Relaxed structures: P63/mmc BaAgSb(11-20) on P42/mnm GeO2(100)

1 cell of BaAgSb(11-20) on 6 of GeO2(100), with [1-100] along [001]; the film is strained by +2.8% and −4.4% in the plane and +0.5% along its normal. The learned potential PET-MAD placed the film on the substrate, for up to three pairs of terminations. DFT then relaxed up to 6 Å on each side of the interface, with the rest of the substrate held and the rest of the film rigid, and the same atoms of each slab alone.

The interface (20 Ag, 20 Ba, 48 Ge, 96 O and 20 Sb atoms), relaxed in r2SCAN+rVV10:
204
Lattice="8.6258 0 0 0 8.7991 0 0 0 56" pbc="T T F"
O 2.874 1.603 6.926
O 5.75 1.603 6.926
O 8.625 1.603 6.926
O 2.874 6.002 6.926
O 5.75 6.002 6.926
O 8.625 6.002 6.926
Ge 1.437 2.125 7.899
Ge 4.312 2.125 7.899
Ge 7.187 2.125 7.899
Ge 1.437 6.524 7.899
Ge 4.312 6.524 7.899
Ge 7.187 6.524 7.899
O 0 3.203 8.669
O 2.876 3.203 8.669
O 5.751 3.203 8.669
O 0 7.603 8.669
O 2.876 7.603 8.669
O 5.751 7.603 8.669
O 1.438 0.923 9.283
O 4.313 0.923 9.283
O 7.188 0.923 9.283
O 1.438 5.323 9.283
O 4.313 5.323 9.283
O 7.188 5.323 9.283
Ge 0 0.002 10.097
Ge 2.875 0.002 10.097
Ge 5.751 0.002 10.097
Ge 0 4.402 10.097
Ge 2.875 4.402 10.097
Ge 5.751 4.402 10.097
O 1.438 3.545 10.942
O 4.313 3.545 10.942
O 7.189 3.545 10.942
O 1.438 7.944 10.942
O 4.313 7.944 10.942
O 7.189 7.944 10.942
O 0 1.345 11.449
O 2.875 1.345 11.449
O 5.751 1.345 11.449
O 0 5.744 11.449
O 2.875 5.744 11.449
O 5.751 5.744 11.449
Ge 1.438 2.2 12.3
Ge 4.313 2.2 12.3
Ge 7.188 2.2 12.3
Ge 1.438 6.599 12.3
Ge 4.313 6.599 12.3
Ge 7.188 6.599 12.3
O 0 3.055 13.156
O 2.875 3.055 13.156
O 5.751 3.055 13.156
O 0 7.455 13.156
O 2.875 7.455 13.156
O 5.751 7.455 13.156
O 1.438 0.856 13.644
O 4.313 0.856 13.644
O 7.188 0.856 13.644
O 1.438 5.255 13.644
O 4.313 5.255 13.644
O 7.188 5.255 13.644
Ge 0 0 14.5
Ge 2.875 0 14.5
Ge 5.751 0 14.5
Ge 0 4.4 14.5
Ge 2.875 4.4 14.5
Ge 5.751 4.4 14.5
O 1.438 3.544 15.355
O 4.313 3.544 15.355
O 7.188 3.544 15.355
O 1.438 7.943 15.355
O 4.313 7.943 15.355
O 7.188 7.943 15.355
O 0 1.344 15.844
O 2.875 1.344 15.844
O 5.751 1.344 15.844
O 0 5.744 15.844
O 2.875 5.744 15.844
O 5.751 5.744 15.844
Ge 1.438 2.2 16.7
Ge 4.313 2.2 16.7
Ge 7.188 2.2 16.7
Ge 1.438 6.599 16.7
Ge 4.313 6.599 16.7
Ge 7.188 6.599 16.7
O 0 3.055 17.555
O 2.875 3.055 17.555
O 5.751 3.055 17.555
O 0 7.455 17.555
O 2.875 7.455 17.555
O 5.751 7.455 17.555
O 1.438 0.856 18.044
O 4.313 0.856 18.044
O 7.188 0.856 18.044
O 1.438 5.255 18.044
O 4.313 5.255 18.044
O 7.188 5.255 18.044
Ge 0 0 18.899
Ge 2.875 0 18.899
Ge 5.751 0 18.899
Ge 0 4.4 18.899
Ge 2.875 4.4 18.899
Ge 5.751 4.4 18.899
O 1.438 3.537 19.732
O 7.184 3.524 19.728
O 1.442 7.928 19.726
O 7.189 7.941 19.731
O 4.315 3.536 19.758
O 4.309 7.941 19.756
O 8.615 5.732 20.247
O 0.008 1.322 20.255
O 5.732 1.314 20.288
O 2.886 1.354 20.262
O 2.896 5.721 20.283
O 5.737 5.759 20.256
Ge 1.465 2.233 21.09
Ge 7.181 2.151 21.07
Ge 1.446 6.569 21.051
Ge 7.151 6.651 21.091
Ge 4.289 2.213 21.166
Ge 4.343 6.646 21.158
O 8.599 3.105 21.844
O 0.026 7.497 21.843
O 5.791 3.092 21.896
O 2.848 3.181 21.945
O 2.838 7.498 21.907
O 5.768 7.565 21.974
O 7.185 5.364 22.443
O 1.443 0.975 22.456
O 4.274 1.005 22.604
O 7.238 1.005 22.603
O 1.395 5.417 22.581
O 4.344 5.414 22.581
Ge 8.602 4.342 23.137
Ge 0.015 8.735 23.137
Ge 5.748 4.335 23.203
Ge 2.892 8.723 23.246
Ge 2.856 4.389 23.49
Ge 5.761 8.775 23.671
O 4.403 3.541 24.085
O 1.267 3.569 24.148
O 7.381 7.91 24.166
O 4.19 7.975 24.222
O 7.199 3.942 24.294
O 1.409 8.304 24.28
Ag 3.907 2.741 26.177
Sb 2.934 5.338 26.274
Sb 5.865 0.953 26.364
Ba 0.08 3.046 26.398
Ba 0.069 7.507 26.406
Ag 5.607 5.126 26.732
Ba 4.294 7.613 28.658
Ag 1.51 5.266 28.817
Sb 1.476 0.912 28.851
Ag 7.295 0.876 28.894
Sb 7.29 5.317 28.854
Ba 4.367 3.077 29.116
Ag 2.924 0.895 31.279
Sb 5.795 0.895 31.279
Ba 0.046 3.094 31.279
Sb 2.921 5.295 31.279
Ag 5.793 5.294 31.279
Ba 0.046 7.495 31.279
Sb 1.482 0.895 33.713
Ag 7.236 0.895 33.713
Ba 4.358 3.094 33.714
Ag 1.48 5.294 33.713
Sb 7.234 5.295 33.713
Ba 4.359 7.495 33.713
Ag 2.924 0.895 36.148
Sb 5.795 0.895 36.148
Ba 0.046 3.094 36.148
Sb 2.921 5.295 36.148
Ag 5.793 5.294 36.148
Ba 0.046 7.495 36.147
Sb 1.482 0.895 38.582
Ag 7.236 0.895 38.582
Ba 4.358 3.094 38.582
Ag 1.48 5.294 38.582
Sb 7.234 5.295 38.582
Ba 4.359 7.495 38.582
Ag 2.924 0.895 41.016
Sb 5.795 0.895 41.016
Ba 0.046 3.094 41.017
Sb 2.921 5.295 41.016
Ag 5.793 5.294 41.016
Ba 0.046 7.495 41.016
Sb 1.482 0.895 43.451
Ag 7.236 0.895 43.451
Ba 4.358 3.094 43.451
Ag 1.48 5.294 43.451
Sb 7.234 5.295 43.451
Ba 4.359 7.495 43.45
Ag 2.848 0.9 45.884
Sb 5.75 0.897 45.918
Ba 0.043 3.092 45.888
Sb 2.971 5.291 45.918
Ag 5.874 5.296 45.888
Ba 0.046 7.494 45.878
Ag 7.588 0.874 48.018
Ag 1.13 5.293 48.015
Ba 4.364 3.094 48.27
Ba 4.356 7.497 48.263
Sb 1.657 0.895 48.394
Sb 7.065 5.305 48.396

The strained slab of P63/mmc BaAgSb(11-20) alone (20 Ag, 20 Ba and 20 Sb atoms), relaxed in r2SCAN+rVV10:
60
Lattice="8.6258 0 0 0 8.7991 0 0 0 35.84" pbc="T T F"
Ag 4.323 3.455 6.615
Sb 6.022 1.412 7.117
Sb 2.828 5.769 7.051
Ba 0.058 3.643 7.325
Ba 0.093 8.11 7.347
Ag 5.528 5.871 7.546
Ba 4.284 8.21 9.518
Ag 1.586 5.819 9.613
Sb 7.288 5.911 9.635
Sb 1.428 1.49 9.669
Ag 7.191 1.52 9.676
Ba 4.322 3.622 9.778
Ag 2.903 1.488 12.098
Sb 5.774 1.488 12.098
Ba 0.025 3.687 12.098
Sb 2.901 5.888 12.098
Ag 5.772 5.887 12.098
Ba 0.025 8.088 12.097
Sb 1.461 1.488 14.532
Ag 7.215 1.488 14.532
Ba 4.337 3.687 14.532
Ag 1.459 5.887 14.532
Sb 7.213 5.888 14.532
Ba 4.338 8.088 14.532
Ag 2.903 1.488 16.966
Sb 5.774 1.488 16.966
Ba 0.025 3.687 16.967
Sb 2.901 5.888 16.966
Ag 5.772 5.887 16.966
Ba 0.025 8.088 16.966
Sb 1.461 1.488 19.401
Ag 7.215 1.488 19.401
Ba 4.337 3.687 19.401
Ag 1.459 5.887 19.401
Sb 7.213 5.888 19.401
Ba 4.338 8.088 19.4
Ag 2.903 1.488 21.835
Sb 5.774 1.488 21.835
Ba 0.025 3.687 21.835
Sb 2.901 5.888 21.835
Ag 5.772 5.887 21.835
Ba 0.025 8.088 21.835
Sb 1.461 1.488 24.269
Ag 7.215 1.488 24.269
Ba 4.337 3.687 24.27
Ag 1.459 5.887 24.269
Sb 7.213 5.888 24.269
Ba 4.338 8.088 24.269
Ag 2.826 1.493 26.703
Sb 5.729 1.49 26.737
Ba 0.022 3.685 26.707
Sb 2.95 5.885 26.737
Ag 5.853 5.889 26.707
Ba 0.025 8.087 26.697
Ag 7.567 1.467 28.837
Ag 1.109 5.886 28.833
Ba 4.343 3.687 29.088
Ba 4.335 8.09 29.082
Sb 1.636 1.488 29.213
Sb 7.044 5.898 29.215
